Relaxed surfaces of KCo2O4 (Pmmn)

Miller indices refer to the conventional cell with roughly a = 5.7 Å, b = 12.5 Å, c = 4.9 Å. A slab's termination, or an adsorbate's site, needn't be the most stable one. Unless it was free, the lattice is the bulk crystal's, which may come from another functional.

A (010) slab with H added as an adsorbate (16 Co, 1 H, 8 K and 32 O atoms, net moment 3 μB), relaxed in r2SCAN+U with the first 18 atoms held:
57
Lattice="5.6615 0 0 0 9.7498 0 0 0 28.0142" pbc="T T F"
K 4.239 1.517 6.803
K 1.41 6.389 6.799
O 2.823 0.78 8.681
O 5.658 0.78 8.681
O 1.412 3.177 8.673
O 4.243 3.177 8.679
O 2.833 5.655 8.678
O 5.651 5.656 8.678
O 1.41 8.054 8.669
O 4.241 8.051 8.68
Co 0.001 2.385 9.646
Co 2.819 2.385 9.646
Co 1.411 4.816 9.635
Co 4.241 4.82 9.638
Co 2.829 7.26 9.644
Co 5.652 7.26 9.644
Co 1.409 9.695 9.626
Co 4.24 9.691 9.649
O 1.409 1.59 10.599
O 4.24 1.583 10.605
O 2.824 3.985 10.61
O 5.657 3.985 10.609
O 1.41 6.47 10.595
O 4.24 6.455 10.606
O 0 8.86 10.61
O 2.817 8.861 10.611
K 1.396 4.96 12.745
K 4.248 7.995 12.729
K 1.39 0.127 12.756
K 4.237 3.038 12.769
O 1.363 1.549 14.949
O 4.195 1.534 14.925
O 2.741 3.917 14.878
O 5.646 3.982 14.88
O 1.385 6.46 14.897
O 4.241 6.54 14.891
O 2.8 8.872 14.91
O 5.627 8.863 14.934
Co 2.808 7.252 15.833
Co 2.768 2.348 15.852
Co 5.609 2.394 15.894
Co 1.38 4.82 15.894
Co 4.234 4.779 15.891
Co 5.642 7.252 15.896
Co 1.404 9.663 15.903
Co 4.185 9.667 15.892
O 2.79 0.747 16.901
O 5.624 0.716 16.899
O 4.153 3.095 16.909
O 1.368 3.188 16.864
O 0.026 5.718 16.89
O 2.782 5.679 16.858
O 1.409 8.023 16.85
O 4.206 8.045 16.871
H 5.61 0.603 17.85
K 2.702 2.547 18.788
K 2.805 7.221 18.772

A (010) slab with H added as an adsorbate (16 Co, 1 H, 8 K and 32 O atoms, net moment 1 μB), relaxed in r2SCAN+U with the first 18 atoms held:
57
Lattice="5.6615 0 0 0 9.7498 0 0 0 28.0142" pbc="T T F"
K 4.239 1.517 6.803
K 1.41 6.389 6.799
O 2.823 0.78 8.681
O 5.658 0.78 8.681
O 1.412 3.177 8.673
O 4.243 3.177 8.679
O 2.833 5.655 8.678
O 5.651 5.656 8.678
O 1.41 8.054 8.669
O 4.241 8.051 8.68
Co 0.001 2.385 9.646
Co 2.819 2.385 9.646
Co 1.411 4.816 9.635
Co 4.241 4.82 9.638
Co 2.829 7.26 9.644
Co 5.652 7.26 9.644
Co 1.409 9.695 9.626
Co 4.24 9.691 9.649
O 1.409 1.589 10.6
O 4.24 1.584 10.605
O 2.823 3.986 10.61
O 5.658 3.986 10.61
O 1.41 6.47 10.595
O 4.24 6.454 10.605
O 2.818 8.86 10.61
O 5.661 8.859 10.61
K 4.228 3.084 12.746
K 1.406 4.978 12.742
K 1.397 0.087 12.766
K 4.256 7.962 12.77
O 1.382 1.584 14.939
O 4.215 1.584 14.913
O 2.785 3.972 14.892
O 5.627 3.978 14.891
O 1.385 6.455 14.882
O 4.189 6.461 14.893
O 2.803 8.867 14.921
O 5.642 8.9 14.912
Co 2.772 7.239 15.835
Co 2.788 2.391 15.872
Co 5.637 2.392 15.871
Co 1.371 4.81 15.862
Co 4.209 4.823 15.854
Co 5.655 7.24 15.852
Co 1.384 9.691 15.916
Co 4.225 9.731 15.869
O 1.379 3.182 16.847
O 4.212 3.194 16.825
O 5.609 5.619 16.833
O 2.79 5.656 16.823
O 2.811 0.794 16.867
O 5.629 0.792 16.865
O 1.407 8.019 16.869
O 4.225 8.071 16.855
H 4.181 8.022 17.811
K 4.219 1.663 18.718
K 1.339 6.214 18.689

A (010) slab with H added as an adsorbate (16 Co, 1 H, 8 K and 32 O atoms, net moment 1 μB), relaxed in r2SCAN+U with the first 18 atoms held:
57
Lattice="5.6615 0 0 0 9.7498 0 0 0 28.0142" pbc="T T F"
K 4.239 1.517 6.803
K 1.41 6.389 6.799
O 2.823 0.78 8.681
O 5.658 0.78 8.681
O 1.412 3.177 8.673
O 4.243 3.177 8.679
O 2.833 5.655 8.678
O 5.651 5.656 8.678
O 1.41 8.054 8.669
O 4.241 8.051 8.68
Co 0.001 2.385 9.646
Co 2.819 2.385 9.646
Co 1.411 4.816 9.635
Co 4.241 4.82 9.638
Co 2.829 7.26 9.644
Co 5.652 7.26 9.644
Co 1.409 9.695 9.626
Co 4.24 9.691 9.649
O 1.409 1.59 10.598
O 4.24 1.584 10.606
O 2.824 3.985 10.609
O 5.658 3.985 10.609
O 1.41 6.47 10.596
O 4.24 6.454 10.605
O -0.001 8.86 10.611
O 2.817 8.861 10.611
K 4.242 7.969 12.738
K 1.385 0.128 12.756
K 4.247 3.066 12.777
K 1.389 4.956 12.751
O 1.382 1.565 14.935
O 4.199 1.555 14.926
O 2.791 3.997 14.885
O 5.631 4.008 14.894
O 1.369 6.476 14.9
O 4.222 6.465 14.892
O 2.787 8.88 14.899
O 5.624 8.864 14.929
Co 2.791 2.383 15.83
Co 2.791 7.247 15.82
Co 5.624 2.422 15.878
Co 1.375 4.825 15.88
Co 4.215 4.826 15.866
Co 5.624 7.244 15.885
Co 1.402 9.676 15.894
Co 4.179 9.677 15.881
O 1.4 3.2 16.846
O 4.187 3.201 16.837
O 2.799 5.669 16.826
O 5.625 5.668 16.842
O 1.391 8.034 16.85
O 4.188 8.031 16.841
O 5.621 0.728 16.892
O 2.793 0.769 16.889
H 5.623 0.594 17.84
K 2.804 2.595 18.754
K 2.783 7.177 18.757

A (010) slab (16 Co, 8 K and 32 O atoms), relaxed in r2SCAN+U with the first 18 atoms held:
56
Lattice="5.6615 0 0 0 9.7498 0 0 0 28.0142" pbc="T T F"
K 4.239 1.517 6.803
K 1.41 6.389 6.799
O 2.823 0.78 8.681
O 5.658 0.78 8.681
O 1.412 3.177 8.673
O 4.243 3.177 8.679
O 2.833 5.655 8.678
O 5.651 5.656 8.678
O 1.41 8.054 8.669
O 4.241 8.051 8.68
Co 0.001 2.385 9.646
Co 2.819 2.385 9.646
Co 1.411 4.816 9.635
Co 4.241 4.82 9.638
Co 2.829 7.26 9.644
Co 5.652 7.26 9.644
Co 1.409 9.695 9.626
Co 4.24 9.691 9.649
O 1.41 1.589 10.599
O 4.24 1.584 10.605
O 2.823 3.986 10.61
O 5.658 3.986 10.61
O 1.41 6.47 10.596
O 4.24 6.454 10.605
O 2.818 8.86 10.609
O 5.66 8.859 10.611
K 1.402 0.096 12.755
K 4.23 3.086 12.755
K 1.398 4.976 12.754
K 4.225 7.959 12.754
O 1.394 1.588 14.914
O 4.225 1.584 14.907
O 2.807 3.983 14.901
O 5.642 3.984 14.9
O 1.393 6.469 14.914
O 4.224 6.452 14.902
O 2.803 8.859 14.901
O 5.647 8.859 14.9
Co 2.803 2.384 15.866
Co 5.647 2.384 15.866
Co 1.394 4.814 15.875
Co 4.225 4.819 15.871
Co 2.814 7.258 15.864
Co 5.636 7.258 15.865
Co 1.395 9.693 15.886
Co 4.225 9.69 15.861
O 2.808 0.78 16.832
O 5.644 0.779 16.831
O 1.395 3.174 16.838
O 4.226 3.177 16.834
O 2.818 5.654 16.83
O 5.633 5.654 16.83
O 4.226 8.048 16.827
O 1.395 8.052 16.843
K 4.226 1.51 18.709
K 1.395 6.378 18.709
